Relaxed point defects in Hg2CdTe2S (Cmc21)

Each is one defect in a periodic cell, named by the atoms that it adds and removes. Nearby atoms may have rearranged, and its site needn't be the most stable one. Unless it was free, the lattice is the bulk crystal's, which may come from another functional.

One Te vacancy (Cd12Hg24S12Te23), relaxed in HSE06+D3(BJ):
71
Lattice="13.2046 0 0 0 0 14.4773 -6.6023 -11.3902 -7.2387" pbc="T T T"
Cd 6.653 -8.755 -3.943
Hg -1.593 -8.701 -3.789
Hg 2.251 -8.962 -3.64
Hg -4.615 -10.931 -3.148
S 6.688 -6.487 -2.867
S 0.121 -10.224 -2.839
Te 4.575 -10.234 -2.831
Te 2.198 -6.298 -2.825
Te -2.189 -6.235 -2.809
Cd 0.019 -10.362 -0.314
Cd 6.675 -6.502 -0.345
Cd 0.114 -2.672 -0.251
Hg 4.44 -10.135 -0.05
Hg -1.983 -6.213 -0.008
Hg 2.141 -6.242 -0.029
Hg 8.557 -2.576 -0.039
Hg 4.338 -2.341 -0.034
Hg -4.706 -10.253 0.26
Te -2.23 -8.948 0.624
S 6.549 -8.794 0.748
Te 11.002 -1.377 0.727
S 6.565 -1.219 0.742
Te 2.124 -8.893 0.828
Te 4.525 -5.055 0.76
S 0.061 -4.988 0.807
Te 8.798 -5.168 0.893
Te 2.103 -1.323 1.233
Cd 6.553 -8.585 3.288
Cd 0.058 -4.732 3.338
Cd 6.524 -1.123 3.254
Hg -1.961 -8.849 3.407
Hg 4.505 -4.818 3.548
Hg 11.193 -1.58 3.491
Hg 2.105 -8.876 3.633
Hg 8.629 -5.124 3.726
Te -4.422 -10.011 4.318
Te 4.167 -2.157 4.317
S 0.006 -10.152 4.396
Te -2.1 -6.257 4.388
S 6.491 -6.32 4.398
Te 2.202 -6.214 4.412
S 0.136 -2.463 4.354
Te 8.713 -2.447 4.43
Te 4.479 -10.069 4.467
Cd -0.089 -2.803 6.79
Cd -0.049 -10.315 6.927
Cd 6.581 -6.593 6.909
Hg 4.834 -2.585 6.925
Hg -4.744 -10.449 7.002
Hg -1.907 -6.469 7.174
Hg 2.111 -6.234 7.189
Hg 8.75 -2.487 7.233
Hg 4.511 -10.08 7.288
Te 8.828 -5.195 7.886
Te 2.225 -1.512 7.891
Te 2.118 -8.889 8.043
S 6.645 -8.863 8.027
S 0.006 -5.017 8.033
S 6.667 -1.22 8.05
Te -2.293 -9.048 8.057
Te 4.508 -5.093 8.074
Te 11.113 -1.351 8.126
Hg 8.614 -5.091 10.613
Cd 0.027 -4.857 10.555
Hg 2.027 -1.26 10.642
Cd 6.601 -1.056 10.573
Hg 4.612 -5.092 10.885
Hg 11.193 -1.345 10.941
S 0.083 -2.596 11.691
Te 8.752 -2.523 11.651
Te 4.405 -2.431 11.661

Sb in place of one Te atom (Cd8Hg16S8SbTe15, charge +1), loosely relaxed in r2SCAN:
48
Lattice="0 -7.7383 7.3474 0 -7.7383 -7.3474 13.443 0 0" pbc="T T T"
Cd 13.077 -4.77 -4.199
Hg 1.279 -8.895 -4.072
Cd 6.675 -8.688 -3.89
Hg 11.034 -9.2 -3.712
Hg 4.66 -5.253 -3.699
Hg 9.046 -5.268 -3.649
S 13.197 -10.494 -2.893
Te 8.689 -10.346 -2.782
Te 11.436 -6.516 -2.804
S 6.895 -6.393 -2.835
Te 4.207 -9.545 -2.743
Sb 2.793 -7.053 -2.736
Cd 13.39 -2.861 -0.359
Cd 13.439 -10.525 -0.346
Cd 6.76 -6.611 -0.301
Cd 6.735 -14.371 -0.248
Hg 2.053 -6.544 -0.142
Hg 11.323 -14.124 -0.047
Hg 4.577 -10.019 0.043
Hg 8.839 -2.422 0.011
Hg 2.284 -14.034 0.069
Hg 8.821 -10.233 0.068
Hg 11.31 -6.339 0.072
Hg 4.689 -2.485 0.148
Te 2.136 -1.329 0.635
S 0.029 -12.859 0.728
S 0.078 -5.145 0.747
Te 4.642 -12.774 0.795
Te 11.272 -9.07 0.805
Te 4.515 -5.215 0.806
Te 8.908 -5.14 0.833
Te 11.297 -1.336 0.828
Te 8.94 -12.945 0.851
S 6.756 -8.895 0.875
S 6.744 -1.172 0.897
Te 2.077 -9.144 0.999
Cd 0.023 -5.005 3.277
Cd 6.764 -8.903 3.419
Hg 4.655 -5.815 3.484
Hg 11.321 -9.119 3.648
Hg 8.897 -5.278 3.644
Hg 2.201 -9.115 3.819
S 0.02 -10.427 4.458
Te 8.943 -10.306 4.528
S 6.797 -6.576 4.539
Te 11.32 -6.435 4.477
Te 4.595 -10.325 4.611
Te 2.173 -6.363 4.552

Sb in place of one Te atom (Cd8Hg16S8SbTe15, charge +3), loosely relaxed in r2SCAN:
48
Lattice="0 -7.7383 7.3474 0 -7.7383 -7.3474 13.443 0 0" pbc="T T T"
Cd 12.797 -4.808 -4.276
Hg 5.439 -5.237 -4.137
Cd 6.742 -8.916 -4.023
Hg 2.091 -9.779 -3.841
Hg 11.259 -9.232 -3.753
Hg 9.063 -5.429 -3.704
Te 8.86 -10.361 -2.855
Sb 2.201 -4.789 -2.868
S 13.366 -10.465 -2.825
Te 4.574 -10.261 -2.784
S 6.892 -6.667 -2.795
Te 11.403 -6.569 -2.713
S 0.425 -3.022 -2.749
Te 4.305 -2.902 -2.719
Cd 6.703 -14.4 -0.325
Cd 0.112 -10.481 -0.282
Hg 2.167 -5.869 -0.327
Cd 6.743 -6.667 -0.239
Cd 13.383 -2.853 -0.202
Hg 11.199 -14.106 -0.048
Hg 8.848 -10.261 -0.048
Hg 4.496 -10.047 0.059
Hg 8.857 -2.466 0.124
Hg 11.318 -6.339 0.198
Hg 4.724 -2.66 0.207
Hg 2.048 -14.191 0.267
Te 2.128 -8.743 0.62
Te 4.502 -12.843 0.688
S 13.362 -12.817 0.693
Te 11.272 -9.113 0.8
S 6.727 -9.007 0.796
Te 8.875 -5.188 0.849
Te 2.209 -1.42 0.817
Te 11.286 -1.302 0.799
S 6.711 -1.199 0.797
Te 8.837 -12.939 0.853
S 13.43 -5.117 0.926
Te 4.604 -5.307 0.996
Cd 6.87 -8.781 3.272
Hg 2.278 -8.853 3.38
Cd 13.429 -5.062 3.447
Hg 10.66 -8.963 3.496
Hg 8.756 -5.311 3.682
Hg 4.518 -5.252 3.827
S 6.641 -6.605 4.492
Te 11.21 -6.462 4.5
Te 8.655 -10.484 4.606
Te 2.132 -6.439 4.71

Sb in place of one Te atom (Cd8Hg16S8SbTe15, charge +2, atomic moments summing to 0.6 μB), loosely relaxed in r2SCAN:
48
Lattice="0 -7.7383 7.3474 0 -7.7383 -7.3474 13.443 0 0" pbc="T T T"
Cd 13.045 -4.734 -4.176
Hg 1.464 -9.229 -4.08
Cd 6.724 -8.675 -3.96
Hg 11.026 -9.19 -3.73
Hg 4.666 -5.278 -3.678
Hg 9.068 -5.249 -3.664
S 13.197 -10.495 -2.858
S 6.917 -6.398 -2.869
Te 8.69 -10.338 -2.785
Te 11.443 -6.521 -2.809
Te 4.254 -9.497 -2.695
Sb 2.841 -7.073 -2.662
Cd 6.746 -14.384 -0.306
Cd 13.392 -10.549 -0.314
Cd 6.811 -6.64 -0.347
Cd 13.414 -2.824 -0.319
Hg 11.289 -14.127 -0.039
Hg 2.052 -6.542 0.021
Hg 11.314 -6.343 0.047
Hg 8.863 -2.441 -0.014
Hg 2.263 -13.926 0.081
Hg 8.839 -10.242 0.066
Hg 4.704 -2.478 0.077
Hg 4.599 -10.061 0.156
Te 4.538 -5.234 0.74
Te 2.188 -1.264 0.664
Te 8.919 -12.945 0.84
S 13.44 -12.867 0.757
Te 4.664 -12.804 0.817
Te 11.27 -9.06 0.822
S 0.068 -5.124 0.766
Te 8.912 -5.143 0.818
Te 11.3 -1.332 0.829
S 6.753 -1.185 0.847
S 6.765 -8.898 0.858
Te 2.069 -9.18 0.989
Cd 13.432 -5.023 3.302
Cd 6.781 -8.874 3.408
Hg 4.587 -5.864 3.446
Hg 8.888 -5.253 3.62
Hg 11.32 -9.093 3.661
Hg 2.176 -9.14 3.818
S 0.005 -10.406 4.493
Te 8.939 -10.297 4.509
S 6.766 -6.543 4.488
Te 11.286 -6.421 4.49
Te 4.595 -10.328 4.571
Te 2.142 -6.387 4.567

Sb in place of one Te atom (Cd16Hg32S16SbTe31, charge -1), relaxed in r2SCAN:
96
Lattice="0 -15.4766 0 -13.443 -7.7383 0 0 -7.7383 -14.6949" pbc="T T T"
Hg -11.292 -29.565 -14.675
Te -11.281 -24.518 -13.86
S -6.732 -24.41 -13.881
Te -8.896 -20.646 -13.873
Te -4.558 -20.646 -13.874
S -0.016 -20.531 -13.941
Te -2.181 -16.773 -13.871
S -6.73 -16.666 -13.877
Te -4.564 -12.908 -13.88
S -0.007 -12.803 -13.894
Te -2.18 -9.039 -13.861
Te -11.288 -16.797 -13.843
Te -8.874 -12.908 -13.836
Cd -0.02 -20.384 -11.382
Cd -6.752 -24.31 -11.322
Cd -13.433 -20.471 -11.341
Cd -6.741 -16.593 -11.307
Hg -11.298 -24.649 -11
Hg -4.627 -20.778 -11.027
Hg -8.84 -20.744 -11.024
Hg -2.143 -16.853 -11.021
Hg -4.589 -12.986 -11.039
Hg -2.099 -9.146 -11.002
Hg -11.413 -16.71 -10.905
Hg -8.919 -13.228 -10.908
Sb -11.381 -14.092 -10.259
Te -8.871 -25.824 -10.226
S -6.737 -22.019 -10.195
Te -11.273 -21.925 -10.201
Te -2.184 -21.898 -10.21
Te -4.56 -18.057 -10.204
S -0.029 -18.095 -10.203
Te -8.938 -18.043 -10.225
S -6.66 -14.285 -10.191
Te -2.169 -14.156 -10.191
S -0.021 -10.457 -10.191
Te -4.561 -10.281 -10.205
Cd -6.743 -22.109 -7.64
Cd -13.428 -18.244 -7.63
Cd -0.017 -18.243 -7.643
Cd -6.741 -14.357 -7.628
Hg -11.372 -14.029 -7.561
Hg -11.329 -21.815 -7.361
Hg -8.872 -17.928 -7.394
Hg -4.634 -17.932 -7.364
Hg -8.828 -10.223 -7.405
Hg -4.622 -10.181 -7.362
Hg -2.11 -6.292 -7.364
Hg -2.123 -14.055 -7.35
Te -11.269 -24.525 -6.538
Te -8.902 -20.639 -6.523
Te -4.567 -20.643 -6.527
Te -2.191 -16.773 -6.534
Te -11.279 -16.742 -6.52
S -6.741 -16.676 -6.529
Te -8.921 -12.912 -6.507
Te -4.556 -12.893 -6.519
S -0.001 -12.814 -6.522
Te -2.178 -9.024 -6.54
S -6.736 -8.931 -6.53
S -0.023 -5.047 -6.493
Cd -6.733 -16.576 -3.977
Cd -0.001 -12.71 -3.966
Cd -6.736 -8.838 -3.98
Cd -0.012 -4.962 -3.951
Hg -8.846 -20.746 -3.691
Hg -11.327 -16.889 -3.706
Hg -2.124 -16.886 -3.698
Hg -8.828 -12.996 -3.691
Hg -4.619 -13.003 -3.682
Hg -11.327 -9.122 -3.7
Hg -2.128 -9.133 -3.706
Hg -4.616 -5.265 -3.691
S -6.724 -14.275 -2.852
Te -2.186 -14.172 -2.862
S -0.014 -10.394 -2.873
Te -4.558 -10.29 -2.851
S -6.727 -6.533 -2.872
S -0.005 -2.649 -2.862
Te -11.275 -21.895 -2.839
Te -8.897 -18.035 -2.846
Te -4.558 -18.031 -2.846
Te -11.271 -14.168 -2.845
Te -8.898 -10.291 -2.843
Te -2.187 -6.43 -2.845
Cd -6.732 -14.372 -0.298
Cd -13.439 -10.486 -0.308
Cd -0.007 -10.482 -0.324
Cd -6.754 -6.624 -0.318
Hg -8.848 -17.964 -0.006
Hg -4.614 -17.93 -0.001
Hg -11.329 -14.077 -0.016
Hg -2.127 -14.071 -0.025
Hg -8.864 -10.18 -0.002
Hg -4.622 -10.191 -0.007
Hg -2.125 -6.324 -0.004

Sb in place of one Te atom (Cd16Hg32S16SbTe31, atomic moments summing to 0.6 μB), relaxed in r2SCAN:
96
Lattice="0 -15.4766 0 -13.443 -7.7383 0 0 -7.7383 -14.6949" pbc="T T T"
S -13.441 -28.302 -13.934
Te -11.282 -24.529 -13.86
S -6.728 -24.428 -13.887
Te -8.891 -20.657 -13.865
Te -4.542 -20.664 -13.883
Te -2.177 -16.801 -13.874
S -6.73 -16.689 -13.867
Te -8.889 -12.924 -13.883
Te -4.575 -12.922 -13.877
S -0.01 -12.823 -13.898
Te -2.171 -9.061 -13.853
Te -11.283 -16.828 -13.807
Cd -0.051 -20.359 -11.415
Cd -6.702 -24.306 -11.341
Cd -6.753 -16.59 -11.305
Cd -0.002 -12.766 -11.349
Hg -4.569 -20.771 -11.052
Hg -11.293 -24.672 -11.011
Hg -8.835 -20.756 -11.026
Hg -2.159 -16.883 -11.041
Hg -8.955 -13.072 -11.044
Hg -4.662 -13.014 -11.039
Hg -2.077 -9.182 -11.007
Hg -11.426 -16.717 -10.9
Sb -11.377 -14.096 -10.254
Te -8.847 -25.816 -10.207
S -6.693 -22.016 -10.208
Te -11.27 -21.943 -10.205
Te -2.114 -21.931 -10.192
Te -4.575 -18.069 -10.194
S -0.026 -18.13 -10.193
Te -8.956 -18.037 -10.235
S -6.773 -14.279 -10.212
Te -2.205 -14.175 -10.205
S 0 -10.482 -10.2
Te -4.55 -10.303 -10.198
Cd -6.764 -14.365 -7.653
Cd -6.734 -22.12 -7.647
Cd -13.403 -18.255 -7.645
Cd -0.014 -18.274 -7.629
Hg -11.411 -14.027 -7.553
Hg -11.335 -21.828 -7.362
Hg -8.894 -17.916 -7.421
Hg -2.128 -14.066 -7.361
Hg -8.827 -10.261 -7.362
Hg -4.605 -10.202 -7.351
Hg -4.642 -17.934 -7.345
Hg -2.095 -6.313 -7.344
S -6.755 -16.68 -6.553
Te -2.16 -9.051 -6.553
Te -11.267 -24.542 -6.547
Te -4.554 -20.658 -6.539
Te -8.905 -20.636 -6.548
Te -2.188 -16.785 -6.541
Te -11.291 -16.725 -6.531
Te -8.954 -12.953 -6.528
Te -4.574 -12.92 -6.535
S -0.008 -12.826 -6.534
S -6.729 -8.954 -6.543
S -0.018 -5.068 -6.468
Cd -6.733 -16.59 -3.994
Cd -0.005 -12.726 -3.978
Cd -6.737 -8.863 -3.984
Cd -0.007 -4.987 -3.914
Hg -8.846 -20.766 -3.71
Hg -11.341 -16.916 -3.704
Hg -2.124 -16.905 -3.704
Hg -8.839 -13.027 -3.699
Hg -4.625 -13.03 -3.689
Hg -2.122 -9.165 -3.724
Hg -11.334 -9.148 -3.708
Hg -4.619 -5.288 -3.696
Te -11.275 -21.923 -2.854
Te -8.902 -18.057 -2.861
Te -4.562 -18.051 -2.86
S -6.731 -14.293 -2.859
Te -2.185 -14.192 -2.869
S -0.015 -10.42 -2.872
Te -8.907 -10.32 -2.85
Te -4.559 -10.315 -2.862
S -6.733 -6.556 -2.874
S -0.006 -2.664 -2.851
Te -11.268 -14.203 -2.85
Te -2.194 -6.461 -2.847
Cd -13.438 -18.251 -0.32
Cd -6.731 -14.384 -0.301
Cd -13.435 -10.5 -0.301
Cd -6.732 -6.666 -0.321
Hg -11.305 -21.906 -0.007
Hg -8.86 -17.949 -0.025
Hg -4.608 -17.947 -0.017
Hg -11.322 -14.078 -0.021
Hg -2.114 -14.109 -0.036
Hg -8.857 -10.199 -0.012
Hg -4.626 -10.207 -0.023
Hg -2.132 -6.346 -0.007

One S vacancy (Cd12Hg24S11Te24), relaxed in HSE06+D3(BJ):
71
Lattice="13.2046 0 0 0 0 14.4773 -6.6023 -11.3902 -7.2387" pbc="T T T"
Hg -2.01 -8.84 -3.729
Hg 2.01 -8.84 -3.729
Cd 6.602 -8.684 -3.468
Te -4.377 -10.156 -2.867
Te 4.377 -10.156 -2.867
S 0 -10.162 -2.841
Te -2.158 -6.262 -2.764
Te 2.158 -6.262 -2.764
S 6.602 -6.318 -2.786
Cd 0 -10.348 -0.319
Cd 6.602 -6.437 -0.251
Cd 0 -2.678 -0.25
Hg -4.546 -10.14 -0.087
Hg 4.546 -10.14 -0.087
Hg -2.059 -6.323 0.042
Hg 2.059 -6.323 0.042
Hg 4.496 -2.403 -0.039
Hg 8.708 -2.403 -0.039
S 6.602 -8.8 0.702
Te 2.114 -1.081 0.714
Te 11.09 -1.081 0.714
Te -2.168 -8.97 0.845
Te 2.168 -8.97 0.845
S 0 -4.976 0.796
S 6.602 -1.193 0.814
Te 4.419 -5.049 0.857
Te 8.785 -5.049 0.857
Cd 6.602 -8.741 3.203
Cd 0 -4.869 3.308
Cd 6.602 -1.062 3.33
Hg 2.04 -1.444 3.439
Hg 11.164 -1.444 3.439
Hg -2.098 -8.911 3.645
Hg 2.098 -8.911 3.645
Hg 4.605 -5.142 3.654
Hg 8.6 -5.142 3.654
S 0 -10.173 4.427
Te -2.156 -6.254 4.449
Te 2.156 -6.254 4.449
S 0 -2.604 4.436
Te 4.44 -2.481 4.443
Te 8.765 -2.481 4.443
S 6.602 -6.509 4.453
Te -4.493 -10.018 4.559
Te 4.493 -10.018 4.559
Cd 0 -10.325 6.937
Cd 6.602 -6.952 6.974
Cd 0 -2.736 6.962
Hg -2.025 -6.34 7.241
Hg 2.025 -6.34 7.241
Hg 4.559 -2.599 7.236
Hg 8.646 -2.599 7.236
Hg -5.139 -9.64 7.409
Hg 5.139 -9.64 7.409
Te -2.309 -8.998 7.989
Te 2.309 -8.998 7.989
Te 4.525 -5.288 8.02
Te 8.679 -5.288 8.02
S 6.602 -1.248 8.014
S 0 -5.031 8.06
Te 2.182 -1.373 8.1
Te 11.023 -1.373 8.1
Cd 6.602 -1.038 10.528
Cd 0 -4.861 10.578
Hg 4.513 -5.074 10.793
Hg 8.691 -5.074 10.793
Hg 2.003 -1.23 10.9
Hg 11.202 -1.23 10.9
S 0 -2.603 11.69
Te 4.437 -2.443 11.65
Te 8.767 -2.443 11.65

Na in place of one Hg atom (Cd8Hg15NaS8Te16, charge +1), loosely relaxed in r2SCAN:
48
Lattice="0 -7.7383 7.3474 0 -7.7383 -7.3474 13.443 0 0" pbc="T T T"
Te 2.85 -8.493 -6.397
Cd 6.792 -8.836 -3.963
Cd 13.32 -4.834 -4.035
Hg 4.557 -5.453 -3.813
Hg 11.423 -9.148 -3.676
Hg 8.838 -5.254 -3.59
Hg 2.264 -8.94 -3.512
S 0.145 -10.348 -2.94
Te 4.636 -10.338 -2.83
Te 8.979 -10.27 -2.843
S 6.715 -6.537 -2.84
Te 11.271 -6.415 -2.844
Te 2.052 -6.273 -2.758
Cd 12.992 -3.065 -0.461
Cd 0.049 -10.571 -0.402
Cd 6.574 -14.49 -0.255
Cd 6.775 -6.526 -0.29
Hg 4.668 -9.61 -0.167
Hg 4.859 -2.527 -0.1
Hg 8.925 -10.15 -0.025
Hg 11.296 -6.401 0.009
Hg 9.064 -2.449 -0.032
Hg 11.039 -13.655 0.07
Hg 2.168 -6.412 0.054
Te 4.006 -13.698 0.782
S 13.31 -12.776 0.812
Te 11.368 -9.068 0.836
S 0.022 -5.123 0.826
S 6.939 -1.282 0.837
Te 11.427 -1.144 0.831
Te 8.562 -12.821 0.904
Te 2.176 -9.123 0.879
S 6.822 -8.841 0.855
Te 4.56 -5.151 0.865
Te 8.946 -5.125 0.863
Cd 6.742 -8.826 3.422
Cd 0.09 -4.957 3.369
Hg 11.368 -9.049 3.68
Hg 4.661 -5.387 3.69
Hg 8.88 -5.244 3.704
Hg 2.323 -8.979 3.759
Te 4.626 -10.439 4.416
S 0.069 -10.302 4.499
Te 8.96 -10.26 4.491
S 6.779 -6.536 4.543
Te 11.331 -6.361 4.571
Te 2.215 -6.349 4.585
Na 0.467 -7.311 6.83

Na in place of one Hg atom (Cd16Hg31NaS16Te32, charge -1), relaxed in r2SCAN:
96
Lattice="0 -15.4766 0 -13.443 -7.7383 0 0 -7.7383 -14.6949" pbc="T T T"
Hg -8.744 -25.767 -14.672
Hg -4.578 -25.653 -14.682
Hg -11.332 -21.84 -14.68
Hg -8.821 -17.971 -14.685
Hg -4.591 -17.951 -14.685
Hg -2.159 -21.774 -14.645
Na -11.603 -29.429 -14.53
Te -11.227 -24.56 -13.894
S -6.698 -24.4 -13.855
Te -8.892 -20.682 -13.859
Te -4.613 -20.654 -13.858
Te -11.238 -16.815 -13.889
S -6.703 -16.686 -13.866
Te -2.199 -16.731 -13.85
Te -8.885 -12.953 -13.889
Te -4.549 -12.893 -13.858
S -0.002 -12.833 -13.853
Te -2.134 -9.031 -13.874
S -0.255 -20.369 -13.74
Cd -6.727 -24.311 -11.301
Cd -13.435 -20.435 -11.299
Cd -6.716 -16.578 -11.316
Cd -0.066 -20.399 -11.24
Hg -11.328 -24.609 -11.065
Hg -11.329 -16.898 -11.089
Hg -8.82 -12.994 -11.09
Hg -8.84 -20.732 -11.017
Hg -4.602 -20.746 -11.027
Hg -2.111 -16.869 -11.019
Hg -4.623 -13.011 -11.016
Hg -2.109 -9.133 -11.043
Te -8.898 -25.775 -10.187
S -6.722 -22.005 -10.192
Te -11.272 -21.908 -10.184
S 0 -18.096 -10.154
Te -8.89 -18.028 -10.176
Te -4.544 -18.038 -10.185
S -6.724 -14.281 -10.182
Te -11.285 -14.161 -10.227
Te -2.175 -14.158 -10.18
S -0.004 -10.395 -10.183
Te -4.547 -10.291 -10.184
Te -2.197 -21.917 -10.146
Cd -6.719 -22.115 -7.643
Cd -13.425 -18.229 -7.634
Cd -0.001 -18.229 -7.612
Cd -6.727 -14.373 -7.634
Hg -11.33 -14.076 -7.412
Hg -8.832 -10.209 -7.356
Hg -11.324 -21.819 -7.337
Hg -8.837 -17.942 -7.343
Hg -4.597 -17.938 -7.349
Hg -2.118 -14.067 -7.344
Hg -4.604 -10.2 -7.345
Hg -2.119 -6.331 -7.315
Te -11.26 -24.524 -6.505
Te -8.885 -20.651 -6.517
Te -4.557 -20.646 -6.504
Te -11.264 -16.767 -6.502
Te -2.172 -16.772 -6.485
S -6.716 -16.677 -6.519
Te -8.903 -12.919 -6.521
Te -4.556 -12.91 -6.502
S -13.435 -12.809 -6.526
S 0.001 -12.801 -6.538
Te -2.164 -9.046 -6.5
S -6.719 -8.937 -6.515
Cd -13.397 -20.456 -3.98
Cd -6.724 -16.58 -3.964
Cd -13.427 -12.699 -3.97
Cd -6.723 -8.838 -3.955
Hg -8.866 -20.765 -3.674
Hg -11.315 -16.88 -3.654
Hg -8.837 -12.998 -3.683
Hg -4.585 -13.005 -3.655
Hg -11.32 -9.07 -3.656
Hg -2.1 -9.141 -3.659
Hg -4.61 -5.261 -3.657
Hg -2.095 -16.851 -3.631
S -6.719 -14.268 -2.865
S -6.714 -6.53 -2.852
Te -11.272 -21.88 -2.798
S -13.436 -18.14 -2.844
Te -8.879 -18.039 -2.832
Te -4.543 -18.021 -2.832
Te -11.267 -14.164 -2.836
Te -2.153 -14.142 -2.808
S -13.428 -10.405 -2.849
Te -8.889 -10.3 -2.842
Te -4.543 -10.291 -2.832
Te -2.164 -6.42 -2.844
Cd -6.746 -14.392 -0.316
Cd -13.382 -10.538 -0.283
Cd -0.043 -10.452 -0.285
Cd -6.707 -6.636 -0.288
Hg -2.127 -6.298 0

One Te vacancy (Cd12Hg24S12Te23), relaxed in r2SCAN+rVV10:
71
Lattice="13.3606 0 0 0 0 14.6133 -20.041 -11.52 -21.9199" pbc="T T T"
Hg -18.053 -10.784 -17.722
S -13.248 -10.391 -17.494
Te -8.763 -10.423 -17.466
Cd -13.368 -10.473 -14.952
Hg -8.92 -10.154 -14.663
Hg -4.8 -10.369 -14.199
Te -15.623 -9.073 -13.936
Te -11.273 -8.973 -13.77
S -6.76 -8.878 -13.838
Cd -6.763 -8.727 -11.27
Hg -15.361 -9.032 -11.105
Hg -11.221 -9.072 -10.913
Te -4.508 -10.181 -10.253
S -13.353 -10.336 -10.166
S -6.755 -6.443 -10.167
Te -2.076 -6.374 -10.188
Te 2.234 -6.351 -10.179
Te -8.823 -10.273 -10.113
Cd -13.418 -10.446 -7.606
Cd -6.694 -6.656 -7.626
Hg -18.176 -10.586 -7.524
Hg 2.14 -6.246 -7.37
Hg -8.836 -10.145 -7.257
Hg -1.988 -6.472 -7.34
Te -4.458 -5.209 -6.626
Te -15.687 -9.128 -6.527
Te -11.251 -8.962 -6.506
S -6.651 -8.955 -6.525
Te -8.788 -5.143 -6.469
S 0 -5.065 -6.505
Cd -6.804 -8.816 -4.016
Cd 0.021 -4.944 -3.958
Hg -14.918 -8.815 -3.892
Hg -4.584 -5.246 -3.852
Hg -11.077 -9.109 -3.68
Hg -8.755 -5.221 -3.611
S -6.618 -6.567 -2.901
Te -2.174 -6.363 -2.802
Te 2.184 -6.414 -2.827
S 0.058 -2.658 -2.827
Te 8.815 -2.608 -2.839
Te 4.49 -2.51 -2.845
Cd -6.615 -6.584 -0.36
Cd 0.103 -2.712 -0.272
Hg 2.181 -6.26 0.022
Hg 8.751 -2.485 0.012
Hg 4.38 -2.35 -0.026
Hg -2.047 -6.305 0.084
Te -8.757 -5.11 0.775
S 0.041 -5.044 0.808
Te -2.17 -1.352 0.802
S 6.637 -1.239 0.751
Te -4.496 -5.184 0.859
Te 2.105 -1.367 1.221
Cd 6.553 -1.18 3.289
Cd 0.096 -4.818 3.366
Hg 4.609 -4.958 3.624
Hg -2.071 -1.781 3.624
Hg -4.57 -5.292 3.729
Te 4.201 -2.286 4.341
S 0.168 -2.532 4.394
Te 8.76 -2.557 4.462
Cd -0.048 -2.824 6.861
Hg 4.926 -2.598 6.964
Hg 8.906 -2.456 7.307
Te 2.271 -1.521 7.984
S 6.759 -1.225 8.103
Te -2.069 -1.317 8.166
Cd 6.684 -1.112 10.646
Hg 2.07 -1.366 10.786
Hg -2.102 -1.479 11.013

Sb in place of one Te atom (Cd8Hg16S8SbTe15, charge +1), relaxed in r2SCAN+rVV10:
48
Lattice="0 -7.68 7.3066 0 -7.68 -7.3066 13.3606 0 0" pbc="T T T"
Hg 1.191 -9.026 -4.191
Cd 13.145 -4.889 -4.103
Cd 6.557 -8.616 -3.87
Hg 10.88 -9.131 -3.628
Hg 4.569 -5.195 -3.622
Hg 9.005 -5.222 -3.623
Sb 2.601 -6.954 -2.886
S 13.048 -10.43 -2.816
Te 8.541 -10.293 -2.754
Te 4.048 -9.455 -2.795
S 6.823 -6.329 -2.839
Te 11.355 -6.487 -2.729
Cd 13.288 -2.839 -0.366
Cd 6.717 -14.246 -0.268
Cd 0.041 -10.451 -0.287
Hg 2.001 -6.455 -0.294
Cd 6.693 -6.55 -0.323
Hg 11.302 -14.027 -0.033
Hg 4.482 -9.901 -0.011
Hg 8.805 -2.403 0.023
Hg 2.353 -13.88 0.13
Hg 8.741 -10.161 0.079
Hg 11.269 -6.292 0.14
Hg 4.73 -2.489 0.14
Te 2.161 -1.309 0.56
S 0.084 -12.79 0.755
Te 4.69 -12.611 0.807
Te 11.197 -9.027 0.806
S 6.681 -8.82 0.834
Te 4.451 -5.184 0.781
S 0.094 -5.085 0.775
Te 8.847 -5.111 0.822
Te 8.929 -12.857 0.858
Te 11.249 -1.335 0.88
S 6.727 -1.138 0.897
Te 2.052 -8.986 1.015
Cd 0.015 -4.977 3.291
Cd 6.747 -8.812 3.367
Hg 4.634 -5.694 3.469
Hg 11.328 -9.134 3.624
Hg 8.884 -5.257 3.614
Hg 2.208 -8.977 3.832
S 0.101 -10.417 4.425
Te 8.906 -10.215 4.511
S 6.762 -6.505 4.499
Te 11.271 -6.444 4.463
Te 4.592 -10.212 4.584
Te 2.181 -6.25 4.574

Sb in place of one Te atom (Cd8Hg16S8SbTe15, charge +3), loosely relaxed in r2SCAN+rVV10:
48
Lattice="0 -7.68 7.3066 0 -7.68 -7.3066 13.3606 0 0" pbc="T T T"
Cd 12.563 -4.691 -4.276
Hg 5.461 -5.185 -4.128
Cd 6.718 -8.845 -4.005
Hg 2.065 -9.641 -3.814
Hg 11.156 -9.18 -3.745
Hg 9.075 -5.453 -3.64
Sb 2.184 -4.729 -3.013
S 13.271 -10.376 -2.824
Te 8.797 -10.323 -2.825
Te 4.544 -10.135 -2.759
S 6.869 -6.624 -2.757
S 0.4 -2.954 -2.802
Te 11.405 -6.557 -2.633
Hg 2.165 -5.821 -0.493
Cd 6.659 -14.268 -0.339
Cd 0.122 -10.416 -0.307
Cd 6.695 -6.626 -0.213
Cd 13.287 -2.826 -0.249
Hg 11.123 -13.97 -0.09
Hg 8.812 -10.182 -0.033
Hg 4.466 -9.937 0.079
Hg 8.823 -2.437 0.144
Hg 4.753 -2.692 0.223
Hg 11.272 -6.297 0.282
Hg 2.019 -14.116 0.385
Te 2.093 -8.632 0.566
Te 4.471 -12.724 0.678
S 13.275 -12.717 0.699
Te 11.228 -9.075 0.838
S 6.698 -8.955 0.819
Te 2.219 -1.453 0.788
Te 11.232 -1.271 0.792
S 6.681 -1.171 0.785
Te 8.782 -12.852 0.887
Te 8.826 -5.156 0.858
S 0.043 -5.073 0.893
Te 4.533 -5.304 1.001
Cd 6.773 -8.791 3.301
Hg 2.194 -8.691 3.319
Cd 0.012 -5.016 3.406
Hg 10.647 -8.984 3.541
Hg 8.68 -5.327 3.665
Hg 4.457 -5.172 3.832
Te 11.161 -6.436 4.445
S 6.558 -6.581 4.452
Te 4.28 -10.51 4.591
Te 8.607 -10.457 4.61
Te 2.105 -6.358 4.757
